Relaxed structures: Sb(0001) on La2SiO5(−101) (X1 oxyorthosilicate structure)

The metal film is strained to fit the substrate, and the learned potential PET-MAD placed it. DFT then relaxed the substrate's upper half and the film's two nearest planes, with the rest of the film rigid.

The substrate's slab alone (32 La, 80 O and 16 Si atoms), relaxed in r2SCAN+rVV10:
128
Lattice="-9.7047 7.4629 0 -9.7047 -7.4629 0 0 0 34.6053" pbc="T T F"
O -10.854 0.616 5.5
O -1.15 0.617 5.5
O -14.303 -3.569 5.761
O -14.304 3.894 5.761
O -7.136 -4.725 5.928
O -7.136 2.738 5.928
O -12.169 -1.864 6.047
O -2.465 -1.864 6.047
O -16.858 -0.92 6.165
O -7.154 -0.92 6.165
La -8.573 -6.558 6.425
La -12.216 -4.778 6.361
La -8.573 0.905 6.425
La -12.216 2.685 6.361
Si -11.403 -0.537 6.542
Si -1.699 -0.537 6.542
Si -15.403 3.066 6.633
Si -5.698 3.067 6.633
La -14.547 -1.312 6.825
La -4.842 -1.312 6.825
La -8.412 -2.763 6.858
La -8.412 4.7 6.858
O -9.968 -4.585 7.126
O -9.968 2.878 7.126
O -14.626 1.775 7.206
O -4.922 1.775 7.206
O -10.046 -0.945 7.402
O -10.046 6.517 7.402
O -12.476 0.322 7.454
O -2.771 0.322 7.454
O -6.142 -3.252 7.765
O -6.142 4.211 7.765
O -12.368 -4.26 8.635
O -12.368 3.203 8.635
O -8.469 -6.477 8.927
O -15.762 -0.319 8.937
O -6.057 -0.319 8.937
O -8.469 0.986 8.927
O -13.64 -1.86 9.116
O -3.936 -1.86 9.116
O -8.627 -2.799 9.195
O -8.627 4.664 9.195
La -13.679 1.092 9.443
La -3.975 1.091 9.443
La -10.063 -4.665 9.576
La -10.063 2.798 9.576
Si -12.899 -3.145 9.734
Si -12.899 4.317 9.734
Si -16.83 0.577 9.789
Si -7.126 0.577 9.789
La -9.979 -0.925 9.946
La -9.979 6.537 9.946
La -16.055 -2.574 10.086
La -6.351 -2.574 10.086
O -11.371 0.945 10.34
O -1.666 0.945 10.34
O -16.083 1.868 10.385
O -6.379 1.868 10.385
O -13.946 -4.008 10.637
O -11.535 -2.76 10.556
O -13.946 3.455 10.637
O -11.535 4.703 10.556
O -17.392 -0.508 10.896
O -7.688 -0.508 10.896
O -13.804 0.467 11.821
O -4.078 0.485 11.829
O -7.571 -3.455 12.094
O -7.57 3.986 12.089
O -9.982 -4.692 12.18
O -9.98 2.742 12.162
O -15.138 -1.892 12.341
O -5.436 -1.862 12.333
O -10.142 -0.946 12.382
O -10.145 6.503 12.374
La -15.174 2.56 12.632
La -5.448 2.572 12.634
La -11.545 0.919 12.769
La -1.811 0.917 12.784
Si -14.39 -0.599 12.933
Si -4.669 -0.585 12.933
Si -8.619 -4.306 13.005
Si -8.617 3.119 12.989
La -11.452 4.652 13.145
La -11.45 -2.798 13.152
La -17.543 -1.119 13.284
La -7.833 -1.076 13.27
O -12.87 -4.673 13.535
O -12.905 2.79 13.513
O -7.886 -5.597 13.62
O -7.873 1.833 13.601
O -13.056 -1.007 13.809
O -3.337 -1.005 13.806
O -15.465 0.306 13.77
O -5.734 0.323 13.778
O -9.143 -3.188 14.104
O -9.152 4.228 14.09
O -5.681 -4.203 14.947
O -5.645 3.224 14.953
O -18.754 -0.369 15.246
O -9.037 -0.302 15.294
O -11.482 0.947 15.297
O -1.75 0.927 15.345
O -16.599 -1.824 15.513
O -6.88 -1.75 15.514
O -11.529 -2.87 15.615
O -11.552 4.554 15.588
La -13.08 -4.712 15.87
La -16.697 1.313 15.896
La -6.937 1.284 15.893
La -13.121 2.757 15.852
Si -6.121 -3.058 16.079
Si -6.097 4.364 16.089
Si -10.099 -6.988 16.191
Si -10.127 0.574 16.174
La -12.953 -0.901 16.301
La -3.229 -0.926 16.3
La -9.298 -2.624 16.375
La -9.304 4.686 16.372
O -14.373 0.914 16.552
O -4.646 0.908 16.555
O -9.384 1.924 16.646
O -9.305 -5.692 16.72
O -14.366 -2.755 16.789
O -4.685 -2.745 16.793
O -7.234 -3.875 16.941
O -7.174 3.514 16.966
O -0.955 -0.681 17.219
O -10.676 -0.562 17.233

The strained film alone (54 Sb atoms), relaxed in r2SCAN+rVV10:
54
Lattice="-9.7047 7.4629 0 -9.7047 -7.4629 0 0 0 34.6053" pbc="T T F"
Sb -8.941 -6.293 19.765
Sb -13.252 -4.635 19.764
Sb -5.711 -3.807 19.788
Sb -10.024 -2.173 19.812
Sb -2.503 -1.326 19.808
Sb -14.349 -0.492 19.798
Sb -6.803 0.337 19.756
Sb -11.119 2.009 19.756
Sb -7.887 4.501 19.789
Sb -8.185 -4.007 21.311
Sb -12.517 -2.34 21.3
Sb -4.986 -1.498 21.306
Sb -16.831 -0.669 21.306
Sb -9.281 0.165 21.268
Sb -1.719 0.989 21.277
Sb -13.58 1.812 21.297
Sb -6.042 2.644 21.259
Sb -10.367 4.295 21.302
Sb -10.906 -3.926 23.745
Sb -15.219 -2.268 23.745
Sb -7.671 -1.439 23.745
Sb -11.984 0.22 23.745
Sb -4.436 1.049 23.745
Sb -16.297 1.878 23.745
Sb -8.749 2.707 23.745
Sb -13.062 4.366 23.745
Sb -9.827 6.853 23.745
Sb -9.108 -5.861 25.255
Sb -13.422 -4.203 25.255
Sb -5.874 -3.374 25.255
Sb -10.187 -1.715 25.255
Sb -2.639 -0.886 25.255
Sb -14.5 -0.057 25.255
Sb -6.952 0.773 25.255
Sb -11.265 2.431 25.255
Sb -8.03 4.919 25.255
Sb -8.39 -3.65 27.526
Sb -12.703 -1.992 27.526
Sb -5.155 -1.162 27.526
Sb -17.016 -0.333 27.526
Sb -9.468 0.496 27.526
Sb -1.92 1.325 27.526
Sb -13.781 2.155 27.526
Sb -6.233 2.984 27.526
Sb -10.546 4.642 27.526
Sb -10.906 -3.926 29.036
Sb -15.219 -2.268 29.036
Sb -7.671 -1.439 29.036
Sb -11.984 0.22 29.036
Sb -4.436 1.049 29.036
Sb -16.297 1.878 29.036
Sb -8.749 2.707 29.036
Sb -13.062 4.366 29.036
Sb -9.827 6.853 29.036

The substrate's slab alone (32 La, 80 O and 16 Si atoms), relaxed in r2SCAN+rVV10:
128
Lattice="-9.7047 7.4629 0 -9.7047 -7.4629 0 0 0 34.6053" pbc="T T F"
O -10.854 0.616 5.5
O -1.15 0.617 5.5
O -14.303 -3.569 5.761
O -14.304 3.894 5.761
O -7.136 -4.725 5.928
O -7.136 2.738 5.928
O -12.169 -1.864 6.047
O -2.465 -1.864 6.047
O -16.858 -0.92 6.165
O -7.154 -0.92 6.165
La -8.573 -6.558 6.425
La -12.216 -4.778 6.361
La -8.573 0.905 6.425
La -12.216 2.685 6.361
Si -11.403 -0.537 6.542
Si -1.699 -0.537 6.542
Si -15.403 3.066 6.633
Si -5.698 3.067 6.633
La -14.547 -1.312 6.825
La -4.842 -1.312 6.825
La -8.412 -2.763 6.858
La -8.412 4.7 6.858
O -9.968 -4.585 7.126
O -9.968 2.878 7.126
O -14.626 1.775 7.206
O -4.922 1.775 7.206
O -10.046 -0.945 7.402
O -10.046 6.517 7.402
O -12.476 0.322 7.454
O -2.771 0.322 7.454
O -6.142 -3.252 7.765
O -6.142 4.211 7.765
O -12.368 -4.26 8.635
O -12.368 3.203 8.635
O -8.469 -6.477 8.927
O -15.762 -0.319 8.937
O -6.057 -0.319 8.937
O -8.469 0.986 8.927
O -13.64 -1.86 9.116
O -3.936 -1.86 9.116
O -8.627 -2.799 9.195
O -8.627 4.664 9.195
La -13.679 1.092 9.443
La -3.975 1.091 9.443
La -10.063 -4.665 9.576
La -10.063 2.798 9.576
Si -12.899 -3.145 9.734
Si -12.899 4.317 9.734
Si -16.83 0.577 9.789
Si -7.126 0.577 9.789
La -9.979 -0.925 9.946
La -9.979 6.537 9.946
La -16.055 -2.574 10.086
La -6.351 -2.574 10.086
O -11.371 0.945 10.34
O -1.666 0.945 10.34
O -16.083 1.868 10.385
O -6.379 1.868 10.385
O -13.946 -4.008 10.637
O -11.535 -2.76 10.556
O -13.946 3.455 10.637
O -11.535 4.703 10.556
O -17.392 -0.508 10.896
O -7.688 -0.508 10.896
O -13.794 0.476 11.825
O -4.089 0.476 11.825
O -7.572 -3.466 12.092
O -7.572 3.997 12.092
O -9.983 -4.706 12.171
O -9.983 2.757 12.171
O -15.14 -1.877 12.337
O -5.435 -1.877 12.337
O -10.145 -0.953 12.378
O -10.145 6.51 12.378
La -15.164 2.565 12.633
La -5.459 2.565 12.633
La -11.531 0.919 12.777
La -1.827 0.919 12.777
Si -14.383 -0.591 12.933
Si -4.678 -0.591 12.933
Si -8.62 -4.325 12.997
Si -8.62 3.138 12.997
La -11.453 -2.803 13.149
La -11.453 4.66 13.149
La -17.542 -1.097 13.277
La -7.837 -1.097 13.277
O -12.889 -4.671 13.524
O -12.889 2.792 13.524
O -7.882 -5.614 13.611
O -7.882 1.849 13.611
O -13.049 -1.005 13.808
O -3.344 -1.005 13.808
O -15.453 0.315 13.773
O -5.749 0.316 13.773
O -9.149 -3.211 14.097
O -9.149 4.252 14.097
O -5.667 -4.219 14.95
O -5.667 3.244 14.95
O -18.752 -0.341 15.27
O -9.047 -0.341 15.27
O -11.472 0.939 15.321
O -1.767 0.939 15.321
O -16.592 -1.782 15.511
O -6.887 -1.782 15.511
O -11.543 -2.887 15.602
O -11.543 4.575 15.602
La -13.104 -4.707 15.861
La -16.675 1.304 15.894
La -6.971 1.304 15.894
La -13.104 2.756 15.861
Si -6.112 -3.075 16.082
Si -6.112 4.388 16.082
Si -10.115 -6.938 16.181
Si -10.115 0.525 16.181
La -12.947 -0.91 16.301
La -3.242 -0.91 16.301
La -9.305 -2.694 16.373
La -9.305 4.769 16.373
O -14.366 0.915 16.554
O -4.661 0.915 16.554
O -9.342 -5.615 16.676
O -9.342 1.848 16.676
O -14.38 -2.748 16.789
O -4.676 -2.748 16.789
O -7.208 -3.906 16.953
O -7.208 3.557 16.953
O -10.67 -0.621 17.226
O -0.965 -0.621 17.226

The strained film alone (54 Sb atoms), relaxed in r2SCAN+rVV10:
54
Lattice="-9.7047 7.4629 0 -9.7047 -7.4629 0 0 0 34.6053" pbc="T T F"
Sb -9.123 -6.22 19.004
Sb -13.436 -4.562 19.004
Sb -5.888 -3.733 19.004
Sb -10.201 -2.074 19.004
Sb -2.653 -1.245 19.004
Sb -14.514 -0.416 19.004
Sb -6.966 0.413 19.004
Sb -11.279 2.072 19.004
Sb -8.044 4.559 19.004
Sb -8.384 -3.909 20.509
Sb -12.697 -2.251 20.509
Sb -5.149 -1.421 20.509
Sb -17.01 -0.592 20.509
Sb -9.462 0.237 20.509
Sb -1.914 1.066 20.509
Sb -13.775 1.895 20.509
Sb -6.227 2.725 20.509
Sb -10.54 4.383 20.509
Sb -10.956 -3.894 22.989
Sb -15.27 -2.235 22.989
Sb -7.721 -1.406 22.989
Sb -12.035 0.253 22.989
Sb -4.486 1.082 22.989
Sb -16.348 1.911 22.989
Sb -8.8 2.74 22.989
Sb -13.113 4.399 22.989
Sb -9.878 6.886 22.989
Sb -9.159 -5.828 24.499
Sb -13.472 -4.17 24.499
Sb -5.924 -3.341 24.499
Sb -10.237 -1.682 24.499
Sb -2.689 -0.853 24.499
Sb -14.551 -0.024 24.499
Sb -7.003 0.805 24.499
Sb -11.316 2.464 24.499
Sb -8.081 4.951 24.499
Sb -8.44 -3.617 26.77
Sb -12.753 -1.959 26.77
Sb -5.205 -1.13 26.77
Sb -17.067 -0.3 26.77
Sb -9.519 0.529 26.77
Sb -1.97 1.358 26.77
Sb -13.832 2.187 26.77
Sb -6.284 3.017 26.77
Sb -10.597 4.675 26.77
Sb -10.956 -3.894 28.28
Sb -15.27 -2.235 28.28
Sb -7.721 -1.406 28.28
Sb -12.035 0.253 28.28
Sb -4.486 1.082 28.28
Sb -16.348 1.911 28.28
Sb -8.8 2.74 28.28
Sb -13.113 4.399 28.28
Sb -9.878 6.886 28.28
